Relaxed structures: R-3c Ga2O3(01-12) on R-3 ZnSnF6(01-12)

1 cell of Ga2O3(01-12) on 1 of ZnSnF6(01-12), with [2-1-10] along [2-1-10]; the film is strained by +3.1% and +0.3% in the plane and −1.6% along its normal. The learned potential PET-MAD placed the film on the substrate, for up to three pairs of terminations. DFT then relaxed up to 6 Å on each side of the interface, with the rest of the substrate held and the rest of the film rigid, and the same atoms of each slab alone.

The interface (30 F, 20 Ga, 30 O, 5 Sn and 5 Zn atoms), relaxed in r2SCAN+rVV10:
90
Lattice="5 0 0 0 5.4848 0 0 0 50.4" pbc="T T F"
F 3.209 4.758 7.337
F 0.847 0.159 8.646
F 1.49 2.898 8.589
Sn 2.477 4.571 9.08
Zn 0.012 1.805 9.281
F 3.369 0.788 9.675
F 4.037 3.456 9.662
F 1.826 4.374 10.954
F 0.788 1.616 11.096
F 3.407 2.421 12.335
F 4.126 5.192 12.33
Sn 0 1.39 12.886
Zn 2.5 4.132 12.886
F 1.609 0.372 13.427
F 0.87 3.082 13.433
F 4.261 1.165 14.708
F 3.239 3.894 14.745
F 1.63 1.977 16.02
F 0.891 4.687 16.026
Zn 0 0.927 16.567
Sn 2.5 3.669 16.567
F 4.109 2.651 17.109
F 3.37 5.361 17.114
F 0.739 0.689 18.427
F 1.761 3.444 18.39
F 3.391 1.481 19.708
F 4.13 4.256 19.702
Zn 2.494 3.208 20.178
Sn 4.997 0.456 20.277
F 0.885 2.155 20.791
F 1.621 4.922 20.75
F 3.294 3.107 22.019
F 4.349 0.203 22.112
F 1.655 1.011 23.214
F 0.928 3.827 23.559
Sn 2.545 2.693 23.747
F 4.188 1.738 24.208
Zn 0.181 0.025 24.351
F 3.271 4.321 24.71
F 1.776 2.039 25.432
O 0.141 0.021 26.353
O 4.261 2.7 26.775
Ga 0.871 1.81 27.05
Ga 3.655 4.503 27.012
O 2.495 0.539 27.632
O 1.99 3.37 27.696
Ga 3.461 2.061 28.396
Ga 1.12 4.854 28.498
O 0.263 1.313 28.827
O 4.365 4.22 28.832
O 2.805 2.291 30.172
O 1.868 5.047 30.232
Ga 1.066 1.528 30.557
Ga 3.606 4.28 30.555
O 4.574 0.305 31.313
O 0.099 3.045 31.284
Ga 3.594 1.811 32.022
Ga 1.088 4.555 32.021
O 1.85 1.047 32.366
O 2.829 3.783 32.365
O 4.353 1.974 33.777
O 0.33 4.716 33.776
Ga 1.093 1.205 34.121
Ga 3.588 3.949 34.119
O 2.076 2.712 34.853
O 2.608 5.454 34.861
Ga 3.588 1.479 35.596
Ga 1.094 4.219 35.597
O 0.329 0.707 35.94
O 4.35 3.455 35.941
O 2.83 1.64 37.351
O 1.853 4.383 37.352
Ga 1.089 0.872 37.694
Ga 3.593 3.614 37.696
O 0.108 2.378 38.435
O 4.576 5.121 38.428
Ga 3.598 1.146 39.158
Ga 1.084 3.89 39.158
O 1.866 0.38 39.543
O 2.818 3.124 39.542
O 4.383 1.288 40.865
O 0.3 4.031 40.865
Ga 1.135 0.548 41.317
Ga 3.547 3.289 41.317
O 2.073 2.067 42.12
O 2.611 4.808 42.122
Ga 3.753 0.87 42.645
Ga 0.93 3.612 42.645
O 4.359 2.679 43.057
O 0.325 5.423 43.057

The strained slab of R-3c Ga2O3(01-12) alone (20 Ga and 30 O atoms), relaxed in r2SCAN+rVV10:
50
Lattice="5 0 0 0 5.4848 0 0 0 30.24" pbc="T T F"
O 0.309 0.001 6.941
O 4.359 2.743 6.941
Ga 0.925 1.806 7.345
Ga 3.743 4.548 7.344
O 2.601 0.614 7.866
O 2.068 3.357 7.865
Ga 3.541 2.129 8.667
Ga 1.127 4.872 8.667
O 0.293 1.403 9.127
O 4.375 4.146 9.127
O 2.811 2.299 10.437
O 1.857 5.043 10.437
Ga 1.077 1.542 10.831
Ga 3.59 4.282 10.83
O 4.569 0.301 11.571
O 0.097 3.044 11.571
Ga 3.587 1.809 12.277
Ga 1.081 4.553 12.276
O 1.843 1.045 12.621
O 2.822 3.781 12.62
O 4.346 1.973 14.032
O 0.322 4.715 14.031
Ga 1.086 1.204 14.375
Ga 3.581 3.947 14.374
O 2.068 2.711 15.108
O 2.6 5.452 15.115
Ga 3.581 1.477 15.85
Ga 1.087 4.218 15.851
O 0.322 0.705 16.195
O 4.343 3.454 16.196
O 2.822 1.639 17.606
O 1.846 4.381 17.606
Ga 1.081 0.871 17.948
Ga 3.586 3.612 17.95
O 0.1 2.376 18.69
O 4.569 5.12 18.683
Ga 3.591 1.145 19.413
Ga 1.077 3.888 19.412
O 1.859 0.379 19.798
O 2.81 3.122 19.797
O 4.376 1.286 21.12
O 0.292 4.03 21.12
Ga 1.128 0.546 21.572
Ga 3.54 3.288 21.571
O 2.066 2.065 22.375
O 2.604 4.806 22.377
Ga 3.746 0.868 22.899
Ga 0.923 3.611 22.899
O 4.351 2.678 23.312
O 0.317 5.421 23.311
